Relaxed surfaces of La2C3 (I-43d)

Miller indices refer to the conventional cell with roughly a = 8.8 Å. A slab's termination, or an adsorbate's site, needn't be the most stable one. Unless it was free, the lattice is the bulk crystal's, which may come from another functional.

A (211) slab (24 C and 16 La atoms), relaxed in RPBE with the first 20 atoms held:
40
Lattice="7.7046 0 0 0 12.5815 0 0 0 22.5262" pbc="T T F"
La 4.476 2.973 6.708
La 0.624 3.318 6.708
C 2.292 1.341 6.763
C 6.144 4.95 6.763
C 3.269 0.74 7.377
C 7.121 5.551 7.377
C 2.347 8.283 7.881
C 6.2 10.59 7.881
C 6.497 1.86 7.991
C 2.645 4.431 7.991
La 4.758 6.882 7.999
La 0.905 11.99 7.999
C 1.606 9.295 8.105
C 5.458 9.577 8.105
C 7.447 1.573 8.93
C 3.595 4.718 8.93
La 4.869 0 9.142
La 1.017 6.291 9.142
La 2.301 2.491 9.824
La 6.153 3.8 9.824
La 7.06 9.322 10.323
La 3.208 9.552 10.324
C 6.033 6.582 10.391
C 2.182 12.292 10.39
C 4.813 1.818 11.197
C 0.957 4.473 11.194
C 5.441 7.457 11.304
C 1.588 11.415 11.304
La 7.459 0.742 11.595
La 3.609 5.547 11.596
C 1.363 8.021 11.609
C 5.215 10.852 11.609
C 4.432 2.968 11.702
C 0.577 3.323 11.701
C 2.421 7.961 12.449
C 6.274 10.911 12.45
La 7.42 6.306 12.595
La 3.566 12.567 12.594
La 4.758 8.694 13.32
La 0.905 10.181 13.321

A (211) slab (24 C and 16 La atoms), relaxed in RPBE with the first 20 atoms held:
40
Lattice="7.7046 0 0 0 12.5815 0 0 0 22.5262" pbc="T T F"
La 4.476 2.973 6.708
La 0.624 3.318 6.708
C 2.292 1.341 6.763
C 6.144 4.95 6.763
C 3.269 0.74 7.377
C 7.121 5.551 7.377
C 2.347 8.283 7.881
C 6.2 10.59 7.881
C 6.497 1.86 7.991
C 2.645 4.431 7.991
La 4.758 6.882 7.999
La 0.905 11.99 7.999
C 1.606 9.295 8.105
C 5.458 9.577 8.105
C 7.447 1.573 8.93
C 3.595 4.718 8.93
La 4.869 0 9.142
La 1.017 6.291 9.142
La 2.301 2.491 9.824
La 6.153 3.8 9.824
C 6.123 6.639 10.327
La 3.14 9.395 10.349
La 7.193 9.51 10.429
C 1.743 11.888 10.418
C 4.734 1.839 11.102
C 0.949 4.458 11.102
C 5.456 7.423 11.221
La 7.538 0.749 11.646
La 3.49 5.549 11.618
C 4.92 10.625 11.565
C 1.561 11.183 11.605
C 4.392 2.969 11.679
C 1.507 7.725 11.696
C 0.604 3.38 11.766
C 5.986 11.393 11.803
La 3.561 12.498 12.545
La 7.383 6.218 12.573
C 2.549 7.879 12.584
La 4.79 8.648 13.327
La 1.194 9.836 13.546
